Relaxed structures: Fm-3m Pt(110) on C2/m Ni3Sn4(20-1)

5 cells of Pt(110) on 2 of Ni3Sn4(20-1), with [001] along [010]; the film is strained by +2.7% and −1.1% in the plane and −0.8% along its normal. The learned potential PET-MAD placed the film on the substrate, for up to three pairs of terminations. DFT then relaxed up to 6 Å on each side of the interface, with the rest of the substrate held and the rest of the film rigid, and the same atoms of each slab alone.

The interface (18 Ni, 45 Pt and 24 Sn atoms), relaxed in r2SCAN+rVV10:
87
Lattice="4.0406 0 0 0 13.7585 0 0 0 38.4" pbc="T T F"
Sn 0.001 4.444 6.881
Sn 2.022 11.323 6.881
Sn 2.02 6.759 8.098
Sn 0 13.638 8.098
Ni 2.021 4.13 8.53
Ni 0.001 11.009 8.53
Ni 2.021 1.385 8.809
Ni 0.001 8.264 8.809
Ni 0.001 5.607 9.349
Ni 2.021 12.486 9.349
Sn 0.001 2.829 9.485
Sn 2.021 9.708 9.485
Sn 2.021 5.059 10.933
Sn 0.001 11.938 10.933
Sn 2.02 0.51 11.182
Sn 0 7.389 11.182
Sn 0 2.696 12.5
Sn 2.02 9.576 12.5
Ni 2.02 6.855 12.833
Ni 0 13.734 12.833
Ni 2.02 4.15 13.249
Ni 0 11.029 13.249
Ni 2.02 1.445 13.666
Ni 0 8.324 13.666
Sn 0 5.603 13.999
Sn 2.02 12.482 13.999
Sn 2.02 7.853 15.238
Sn 4.04 0.894 15.417
Sn 2.019 3.187 15.574
Sn 4.04 10.155 15.594
Sn 4.039 5.356 16.953
Sn 2.019 12.498 16.958
Ni 2.019 9.555 17.215
Ni 4.039 2.67 17.302
Ni 2.019 6.917 17.512
Ni 2.018 4.057 17.933
Ni 4.039 11.139 17.93
Ni 4.039 0.046 17.961
Sn 4.039 8.32 18.432
Sn 2.018 1.596 18.776
Sn 2.018 10.883 19.512
Sn 2.017 5.75 19.683
Pt 4.038 3.908 19.837
Pt 4.038 12.441 20.409
Pt 4.038 1.316 20.472
Pt 4.037 6.959 20.843
Pt 4.038 9.663 20.756
Pt 2.017 2.892 21.705
Pt 2.017 0.116 21.921
Pt 2.017 5.553 22.221
Pt 2.017 8.355 22.153
Pt 2.017 11.151 22.154
Pt 4.037 1.501 23.29
Pt 4.037 4.151 23.32
Pt 4.037 12.549 23.369
Pt 4.037 6.946 23.543
Pt 4.037 9.76 23.497
Pt 2.017 2.825 24.697
Pt 2.017 0.113 24.762
Pt 2.017 8.358 24.847
Pt 2.017 11.14 24.838
Pt 2.017 5.552 24.863
Pt 4.037 1.474 26.188
Pt 4.037 4.226 26.188
Pt 4.037 6.978 26.188
Pt 4.037 9.729 26.188
Pt 4.037 12.481 26.188
Pt 2.017 0.096 27.536
Pt 2.017 2.848 27.536
Pt 2.017 5.6 27.536
Pt 2.017 8.351 27.536
Pt 2.017 11.103 27.536
Pt 4.039 1.47 28.892
Pt 4.039 4.222 28.892
Pt 4.039 6.974 28.892
Pt 4.039 9.725 28.892
Pt 4.039 12.477 28.892
Pt 2.024 0.091 30.405
Pt 2.024 2.843 30.405
Pt 2.024 5.594 30.405
Pt 2.024 8.346 30.405
Pt 2.024 11.098 30.405
Pt 0.005 1.464 31.532
Pt 0.005 4.216 31.532
Pt 0.005 6.968 31.532
Pt 0.005 9.72 31.532
Pt 0.005 12.471 31.532

The strained slab of Fm-3m Pt(110) alone (45 Pt atoms), relaxed in r2SCAN+rVV10:
45
Lattice="4.0406 0 0 0 13.7585 0 0 0 24" pbc="T T F"
Pt 0.002 1.362 6.675
Pt 0.002 4.114 6.675
Pt 0.002 6.865 6.675
Pt 0.002 9.617 6.675
Pt 0.002 12.369 6.675
Pt 2.021 2.746 7.787
Pt 2.021 5.498 7.789
Pt 2.021 8.25 7.787
Pt 2.021 11.001 7.787
Pt 2.021 13.753 7.787
Pt 4.038 1.39 9.308
Pt 4.038 4.142 9.308
Pt 4.038 6.894 9.308
Pt 4.038 9.646 9.308
Pt 4.038 12.397 9.308
Pt 2.016 0.046 10.627
Pt 2.016 2.798 10.627
Pt 2.016 5.55 10.627
Pt 2.016 8.302 10.627
Pt 2.016 11.053 10.627
Pt 4.034 1.447 12.013
Pt 4.034 4.199 12.013
Pt 4.034 6.951 12.013
Pt 4.034 9.702 12.013
Pt 4.034 12.454 12.013
Pt 2.014 0.07 13.361
Pt 2.014 2.821 13.361
Pt 2.014 5.573 13.361
Pt 2.014 8.325 13.361
Pt 2.014 11.076 13.361
Pt 4.036 1.444 14.717
Pt 4.036 4.195 14.717
Pt 4.036 6.947 14.717
Pt 4.036 9.699 14.717
Pt 4.036 12.45 14.717
Pt 2.021 0.064 16.23
Pt 2.021 2.816 16.23
Pt 2.021 5.567 16.23
Pt 2.021 8.319 16.23
Pt 2.021 11.071 16.23
Pt 0.002 1.438 17.357
Pt 0.002 4.189 17.357
Pt 0.002 6.941 17.357
Pt 0.002 9.693 17.357
Pt 0.002 12.444 17.357

The interface (18 Ni, 45 Pt and 24 Sn atoms), relaxed in r2SCAN+rVV10:
87
Lattice="4.0406 0 0 0 13.7585 0 0 0 38.4" pbc="T T F"
Sn 2.018 3.965 7.134
Sn 4.038 10.845 7.134
Ni 2.019 1.422 7.676
Ni 4.039 8.301 7.676
Ni 4.038 5.493 7.789
Ni 2.018 12.372 7.789
Sn 4.039 0.121 8.258
Ni 4.038 2.889 8.315
Sn 2.019 7 8.258
Ni 2.018 9.768 8.315
Sn 2.019 2.338 9.959
Sn 4.039 9.218 9.959
Sn 4.04 4.696 10.164
Sn 2.02 11.575 10.164
Sn 2.02 6.846 11.402
Sn 4.04 13.726 11.402
Ni 2.02 4.125 11.822
Ni 0 11.004 11.822
Ni 2.02 1.42 12.238
Ni 0 8.3 12.238
Ni 0 5.595 12.655
Ni 2.02 12.474 12.655
Sn 0 2.874 12.987
Sn 2.02 9.753 12.987
Sn 2.043 5.097 14.263
Sn 4.02 11.958 14.283
Sn 1.994 0.468 14.589
Sn 0.013 7.418 14.567
Sn 0.07 2.674 15.887
Sn 1.889 9.587 15.945
Ni 2.094 6.877 16.227
Ni 3.949 13.688 16.297
Ni 2.186 4.143 16.599
Ni 3.869 11.073 16.636
Ni 2.004 1.491 16.955
Ni 3.937 8.395 17.025
Sn 0.204 5.608 17.252
Sn 1.809 12.495 17.622
Sn 3.732 0.99 18.746
Sn 2.602 7.306 19.015
Sn 3.577 10.214 18.952
Sn 2.596 3.848 19.082
Pt 0.61 5.613 20.033
Pt 1.639 0.048 20.096
Pt 1.521 11.16 20.263
Pt 0.711 2.75 20.472
Pt 0.789 8.418 20.473
Pt 3.43 12.516 21.633
Pt 2.807 4.241 21.774
Pt 2.843 6.976 21.782
Pt 2.979 1.44 21.917
Pt 3.052 9.776 21.918
Pt 0.858 5.611 23.105
Pt 1.07 0.102 23.183
Pt 0.911 2.867 23.227
Pt 0.942 8.359 23.235
Pt 1.095 11.133 23.174
Pt 2.945 4.248 24.54
Pt 2.957 6.978 24.543
Pt 3.058 12.488 24.495
Pt 2.987 1.486 24.601
Pt 3.003 9.738 24.601
Pt 0.969 0.108 25.944
Pt 0.969 2.86 25.944
Pt 0.969 5.612 25.944
Pt 0.969 8.363 25.944
Pt 0.969 11.115 25.944
Pt 2.989 1.482 27.292
Pt 2.989 4.234 27.292
Pt 2.989 6.986 27.292
Pt 2.989 9.737 27.292
Pt 2.989 12.489 27.292
Pt 0.971 0.105 28.648
Pt 0.971 2.856 28.648
Pt 0.971 5.608 28.648
Pt 0.971 8.36 28.648
Pt 0.971 11.111 28.648
Pt 2.996 1.477 30.161
Pt 2.996 4.229 30.161
Pt 2.996 6.98 30.161
Pt 2.996 9.732 30.161
Pt 2.996 12.484 30.161
Pt 0.977 0.099 31.288
Pt 0.977 2.85 31.288
Pt 0.977 5.602 31.288
Pt 0.977 8.354 31.288
Pt 0.977 11.105 31.288

The slab of C2/m Ni3Sn4(20-1) alone (18 Ni and 24 Sn atoms), relaxed in r2SCAN+rVV10:
42
Lattice="4.0406 0 0 0 13.7585 0 0 0 25.6" pbc="T T F"
Sn 2.018 3.965 6.88
Sn 4.038 10.845 6.88
Ni 2.019 1.422 7.422
Ni 4.039 8.301 7.422
Ni 4.038 5.493 7.535
Ni 2.018 12.372 7.535
Sn 4.039 0.121 8.004
Sn 2.019 7 8.004
Ni 4.038 2.889 8.061
Ni 2.018 9.768 8.061
Sn 2.019 2.338 9.705
Sn 4.039 9.218 9.705
Sn 4.04 4.696 9.911
Sn 2.02 11.575 9.911
Sn 2.02 6.846 11.148
Sn 4.04 13.726 11.148
Ni 2.02 4.125 11.568
Ni 0 11.004 11.568
Ni 2.02 1.42 11.984
Ni 0 8.3 11.984
Ni 0 5.595 12.401
Ni 2.02 12.474 12.401
Sn 0 2.874 12.734
Sn 2.02 9.753 12.734
Sn 2.02 5.075 14.025
Sn 0 11.954 14.025
Sn 2.02 0.515 14.319
Sn 0 7.394 14.318
Sn 4.04 2.675 15.827
Sn 2.02 9.554 15.827
Ni 2.02 6.853 15.924
Ni 0 13.732 15.924
Ni 2.02 4.21 16.393
Ni 0 11.089 16.393
Ni 2.02 1.427 16.81
Ni 4.04 8.306 16.81
Sn 0 5.649 17.199
Sn 2.02 12.529 17.199
Sn 4.04 0.831 18.581
Sn 2.02 7.71 18.581
Sn 2.02 3.268 18.781
Sn 4.04 10.147 18.781

The interface (18 Ni, 45 Pt and 24 Sn atoms), relaxed in r2SCAN+rVV10:
87
Lattice="4.0406 0 0 0 13.7585 0 0 0 38.4" pbc="T T F"
Sn 2.016 2.363 7.095
Sn 4.036 9.242 7.095
Sn 4.039 4.742 7.311
Sn 2.019 11.621 7.311
Sn 2.017 6.811 8.668
Sn 4.038 13.69 8.668
Ni 2.021 4.158 9.075
Ni 0.001 11.037 9.075
Ni 2.021 1.39 9.432
Ni 0 8.269 9.432
Ni 0.001 5.6 9.927
Ni 2.021 12.479 9.927
Sn 0.001 2.888 10.06
Sn 2.021 9.768 10.06
Sn 2.021 5.071 11.521
Sn 0.001 11.951 11.521
Sn 2.019 0.519 11.79
Sn 4.04 7.398 11.79
Sn 0 2.696 13.096
Sn 2.02 9.576 13.096
Ni 2.02 6.855 13.429
Ni 0 13.734 13.429
Ni 2.02 4.15 13.845
Ni 0 11.029 13.845
Ni 2.001 1.434 14.232
Ni 0.024 8.293 14.273
Sn 2.027 12.492 14.621
Sn 4.039 5.61 14.66
Sn 3.996 0.901 15.872
Sn 2.085 7.753 15.952
Sn 1.921 3.242 16.154
Sn 0.121 10.137 16.162
Ni 3.889 2.683 17.7
Ni 2.22 9.62 17.754
Sn 2.058 12.295 17.762
Sn 4.008 5.377 17.853
Ni 4 13.713 18.15
Ni 2.071 6.845 18.32
Ni 1.89 4.037 18.591
Ni 0.138 11.06 18.632
Sn 0.315 8.545 19.012
Sn 1.508 1.513 19.186
Pt 2.269 10.753 20.225
Pt 3.404 2.817 20.263
Pt 2.873 5.421 20.443
Pt 2.875 13.379 20.402
Pt 2.441 8.053 20.577
Pt 0.871 1.149 21.804
Pt 0.481 9.484 21.811
Pt 0.68 12.172 21.825
Pt 0.99 3.994 21.86
Pt 0.67 6.694 21.925
Pt 2.905 2.541 23.123
Pt 2.836 5.307 23.246
Pt 2.645 10.815 23.162
Pt 2.796 13.559 23.206
Pt 2.682 8.07 23.268
Pt 0.792 1.169 24.568
Pt 0.809 3.9 24.574
Pt 0.752 6.664 24.629
Pt 0.702 9.436 24.576
Pt 0.735 12.181 24.581
Pt 2.78 2.541 25.966
Pt 2.78 5.293 25.966
Pt 2.78 8.044 25.966
Pt 2.78 10.796 25.966
Pt 2.78 13.548 25.966
Pt 0.76 1.163 27.314
Pt 0.76 3.915 27.314
Pt 0.76 6.667 27.314
Pt 0.76 9.418 27.314
Pt 0.76 12.17 27.314
Pt 2.782 2.537 28.67
Pt 2.782 5.289 28.67
Pt 2.782 8.04 28.67
Pt 2.782 10.792 28.67
Pt 2.782 13.544 28.67
Pt 0.767 1.158 30.183
Pt 0.767 3.909 30.183
Pt 0.767 6.661 30.183
Pt 0.767 9.413 30.183
Pt 0.767 12.165 30.183
Pt 2.788 2.531 31.31
Pt 2.788 5.283 31.31
Pt 2.788 8.035 31.31
Pt 2.788 10.786 31.31
Pt 2.788 13.538 31.31
